Relaxed crystal structures

ZrCo6Ge6 (P6/mmm), relaxed in r2SCAN:
{"group": "P6/mmm", "cell": {"a": 5.021, "c": 7.684}, "sites": [["Zr", "1a", 0, 0, 0], ["Co", "6i", 0.5, 0, 0.2504], ["Ge", "2c", "1/3", "2/3", 0], ["Ge", "2d", "1/3", "2/3", 0.5], ["Ge", "2e", 0, 0, 0.3404]]}
